Relaxed structures: Pbam Pb3O4(100) on I41/a HfGeO4(001)

2 cells of Pb3O4(100) on 3 of HfGeO4(001), with [001] along [110]; the film is strained by +4.0% and −0.4% in the plane and −0.9% along its normal. The learned potential PET-MAD placed the film on the substrate, for up to three pairs of terminations. DFT then relaxed up to 6 Å on each side of the interface, with the rest of the substrate held and the rest of the film rigid, and the same atoms of each slab alone.

The interface (21 Ge, 21 Hf, 140 O and 42 Pb atoms), relaxed in r2SCAN+rVV10:
224
Lattice="4.8456 4.8456 0 -9.6912 4.8456 0 0 0 56" pbc="T T F"
O 1.048 1.24 7.55
O -5.896 3.604 7.55
O -1.05 3.604 7.55
O -3.797 6.085 7.55
O 1.049 6.085 7.55
O -5.896 8.45 7.55
Ge -4.845 4.843 8.269
Ge 0 4.843 8.269
Ge -4.845 9.689 8.269
Hf -2.424 2.421 8.525
Hf 2.422 2.421 8.525
Hf -2.424 7.267 8.525
O -1.242 0.878 9.219
O -3.602 3.966 9.218
O 1.244 3.966 9.218
O -6.088 5.724 9.219
O -1.242 5.724 9.219
O -3.602 8.812 9.218
O 1.32 1.579 10.241
O -6.166 3.266 10.241
O -1.321 3.266 10.241
O -3.525 6.425 10.241
O 1.32 6.425 10.241
O -6.166 8.111 10.241
Ge -4.846 2.422 11.057
Ge 0 2.422 11.057
Hf -7.268 4.844 11.053
Hf -2.423 4.844 11.053
Hf 2.423 4.844 11.053
Ge -4.846 7.268 11.057
O -0.841 1.115 11.908
O -4.003 3.731 11.908
O 0.842 3.731 11.908
O -5.686 5.961 11.908
O -0.841 5.961 11.908
O -4.003 8.576 11.908
O -6.43 3.724 12.822
O -1.584 3.724 12.822
O 3.261 3.724 12.822
O -8.107 5.968 12.822
O -3.261 5.967 12.822
O 1.584 5.968 12.822
Hf 0 0 13.685
Ge -2.423 2.423 13.685
Ge 2.423 2.423 13.685
Hf -4.846 4.846 13.685
Hf 0 4.846 13.685
Ge -2.423 7.268 13.685
O -1.122 1.584 14.549
O -3.724 3.261 14.549
O 1.122 3.261 14.549
O -5.967 6.43 14.549
O -1.122 6.43 14.549
O -3.724 8.107 14.549
O -5.967 4.007 15.435
O -1.122 4.007 15.435
O 3.724 4.007 15.435
O -8.569 5.684 15.435
O -3.724 5.684 15.435
O 1.122 5.684 15.435
Hf -4.846 2.423 16.299
Hf 0 2.423 16.299
Ge -7.268 4.846 16.299
Ge -2.423 4.846 16.299
Ge 2.423 4.846 16.299
Hf -4.846 7.268 16.299
O -1.584 1.301 17.162
O -3.261 3.545 17.162
O 1.584 3.545 17.162
O -6.43 6.147 17.162
O -1.584 6.147 17.162
O -3.261 8.39 17.162
O 0.839 1.301 18.049
O -5.684 3.545 18.049
O -0.839 3.545 18.049
O -4.007 6.147 18.049
O 0.839 6.147 18.049
O -5.684 8.39 18.049
Ge 0 0 18.912
Hf -2.423 2.423 18.912
Hf 2.423 2.423 18.912
Ge -4.846 4.846 18.912
Ge 0 4.846 18.912
Hf -2.423 7.268 18.912
O -1.314 0.833 19.751
O -3.546 4.015 19.778
O 1.287 4.007 19.783
O -6.134 5.683 19.78
O -1.302 5.689 19.765
O -3.536 8.852 19.757
O -1.295 3.289 20.645
O 1.306 1.581 20.66
O -6.141 3.26 20.711
O -3.53 6.419 20.723
O 1.295 6.451 20.688
O -6.148 8.108 20.659
Ge 0.03 2.485 21.496
Hf -7.252 4.83 21.537
Hf 2.407 4.869 21.516
Ge -4.862 7.249 21.526
Hf -2.411 4.829 21.56
Ge -0.008 7.254 21.585
O -0.854 1.184 22.306
O -4.012 8.585 22.319
O -4.028 3.736 22.427
O 0.88 3.736 22.396
O -0.846 5.92 22.371
O -5.708 5.967 22.4
O 3.312 3.724 23.243
O -1.5 3.675 23.268
O -8.125 6.049 23.277
O 1.595 5.993 23.334
O -6.518 3.726 23.456
O -3.389 6.05 23.569
Hf 0.008 0.042 23.917
Ge -7.217 7.298 24.133
Ge -2.31 2.397 24.179
Hf -4.927 4.774 24.188
Hf 0.003 4.881 24.229
Ge -2.543 7.287 24.535
O -1.007 6.489 24.898
O -1.163 1.311 25.025
O -3.516 3.386 24.999
O -6 6.435 25.044
O 1.338 3.371 25.08
O -3.729 8.613 25.101
O -1.08 3.873 25.898
O 0.875 5.808 26.239
O -5.289 4.411 26.298
O -2.886 6.733 26.411
Pb 0.01 2.229 27.107
Pb -3.759 2.982 27.137
Pb 2.402 4.58 27.242
Pb -1.229 5.439 27.273
Pb -4.959 6.449 27.311
Pb -7.311 3.967 27.492
O -2.125 1.893 28.073
O -3.127 4.741 28.239
O -0.743 7.285 28.27
O 0.25 4.174 28.402
O 0.615 1.144 29.574
O 3.034 3.59 29.585
O -5.902 5.194 29.631
O -3.447 7.641 29.636
Pb -0.976 2.735 30.522
Pb 1.424 5.164 30.621
Pb -3.822 5.556 30.616
Pb -7.25 6.59 30.654
Pb -4.832 9.008 30.672
Pb -6.249 3.149 30.763
O -1.327 0.69 31.647
O 1.096 3.112 31.647
O -7.81 4.715 31.761
O -5.388 7.138 31.761
O -1.75 3.506 32.909
O 0.673 5.929 32.909
O -4.972 4.308 33.016
O -2.549 6.731 33.016
Pb -0.131 1.9 33.98
Pb -3.593 2.933 34.019
Pb 2.292 4.322 33.98
Pb -1.17 5.356 34.019
Pb -7.043 3.954 34.055
Pb -4.621 6.377 34.055
O -2.209 1.554 35.007
O 0.214 3.977 35.007
O -3.01 4.779 35.137
O -0.587 7.202 35.137
O 0.623 1.137 36.271
O 3.046 3.56 36.271
O -5.862 5.178 36.388
O -3.439 7.601 36.388
Pb -0.976 2.757 37.352
Pb -6.21 3.106 37.423
Pb 1.447 5.18 37.352
Pb -3.787 5.529 37.423
Pb -7.232 6.563 37.396
Pb -4.809 8.986 37.396
O -1.327 0.69 38.394
O 1.096 3.112 38.394
O -7.81 4.715 38.507
O -5.388 7.138 38.507
O -1.75 3.506 39.655
O 0.673 5.929 39.655
O -4.972 4.308 39.762
O -2.549 6.731 39.762
Pb -0.131 1.9 40.727
Pb 2.292 4.322 40.727
Pb -3.593 2.933 40.766
Pb -7.043 3.954 40.802
Pb -1.17 5.356 40.766
Pb -4.621 6.377 40.802
O -2.209 1.554 41.754
O 0.214 3.977 41.754
O -3.01 4.779 41.883
O -0.587 7.202 41.883
O 0.623 1.137 43.018
O 3.046 3.56 43.018
O -5.862 5.178 43.134
O -3.439 7.601 43.134
Pb -0.992 2.747 44.116
Pb -6.205 3.102 44.143
Pb 1.431 5.169 44.116
Pb -3.782 5.525 44.143
Pb -7.235 6.566 44.14
Pb -4.812 8.989 44.14
O -1.335 0.669 45.144
O 1.087 3.092 45.144
O -7.807 4.71 45.254
O -5.384 7.133 45.254
O -1.751 3.491 46.39
O 0.672 5.914 46.39
O -5.057 4.378 46.452
O -2.635 6.801 46.452
Pb -0.301 2.042 47.526
Pb -3.658 2.976 47.549
Pb -7.055 3.953 47.467
Pb 2.122 4.465 47.526
Pb -1.236 5.399 47.549
Pb -4.632 6.375 47.467
O -2.293 1.612 48.461
O 0.13 4.035 48.461
O -3.126 4.865 48.465
O -0.703 7.288 48.465

The strained slab of Pbam Pb3O4(100) alone (56 O and 42 Pb atoms), relaxed in r2SCAN+rVV10:
98
Lattice="4.8456 4.8456 0 -9.6912 4.8456 0 0 0 35.84" pbc="T T F"
O -1.659 3.439 6.85
O -4.894 4.249 6.848
O 0.763 5.863 6.85
O -2.471 6.673 6.848
Pb -0.159 1.94 7.824
Pb -3.543 2.9 7.782
Pb -6.889 3.824 7.792
Pb 2.264 4.363 7.824
Pb -1.12 5.323 7.782
Pb -4.465 6.246 7.792
O -2.144 1.503 8.856
O 0.278 3.926 8.856
O -3.033 4.811 8.934
O -0.611 7.233 8.933
O 0.598 1.174 10.073
O 3.021 3.597 10.073
O -5.874 5.208 10.168
O -3.451 7.631 10.168
Pb -0.987 2.768 11.166
Pb -6.227 3.139 11.213
Pb 1.436 5.19 11.166
Pb -3.804 5.561 11.213
Pb -7.239 6.58 11.169
Pb -4.817 9.002 11.169
O -1.338 0.702 12.178
O 1.085 3.125 12.178
O -7.822 4.727 12.292
O -5.399 7.15 12.292
O -1.761 3.518 13.44
O 0.661 5.941 13.44
O -4.983 4.32 13.547
O -2.56 6.743 13.547
Pb -0.142 1.912 14.511
Pb 2.281 4.335 14.511
Pb -3.604 2.946 14.551
Pb -7.055 3.966 14.586
Pb -1.181 5.368 14.551
Pb -4.632 6.389 14.586
O -2.22 1.567 15.539
O 0.203 3.989 15.539
O -3.021 4.791 15.668
O -0.598 7.214 15.668
O 0.612 1.149 16.803
O 3.035 3.572 16.803
O -5.873 5.19 16.919
O -3.451 7.613 16.919
Pb -0.987 2.769 17.883
Pb 1.436 5.192 17.883
Pb -7.243 6.575 17.927
Pb -4.821 8.998 17.927
Pb -6.221 3.119 17.954
Pb -3.798 5.541 17.954
O -1.338 0.702 18.925
O 1.085 3.125 18.925
O -7.822 4.727 19.038
O -5.399 7.15 19.038
O -1.761 3.518 20.186
O 0.661 5.941 20.186
O -4.983 4.32 20.293
O -2.56 6.743 20.293
Pb -0.142 1.912 21.258
Pb -3.604 2.946 21.297
Pb -7.055 3.966 21.333
Pb 2.281 4.335 21.258
Pb -1.181 5.368 21.297
Pb -4.632 6.389 21.333
O -2.22 1.567 22.285
O 0.203 3.989 22.285
O -3.021 4.791 22.414
O -0.598 7.214 22.414
O 0.612 1.149 23.549
O 3.035 3.572 23.549
O -5.873 5.19 23.665
O -3.451 7.613 23.665
Pb -1.003 2.759 24.647
Pb 1.419 5.181 24.647
Pb -6.216 3.114 24.674
Pb -3.793 5.537 24.674
Pb -7.246 6.578 24.671
Pb -4.824 9.001 24.671
O -1.347 0.681 25.675
O 1.076 3.104 25.675
O -7.818 4.722 25.785
O -5.395 7.145 25.785
O -1.762 3.503 26.921
O 0.66 5.926 26.921
O -5.069 4.391 26.983
O -2.646 6.813 26.983
Pb -7.066 3.965 27.998
Pb -4.644 6.388 27.998
Pb -0.312 2.054 28.057
Pb -3.67 2.988 28.08
Pb 2.11 4.477 28.057
Pb -1.247 5.411 28.08
O -2.304 1.624 28.993
O 0.119 4.047 28.993
O -3.137 4.878 28.996
O -0.714 7.3 28.996
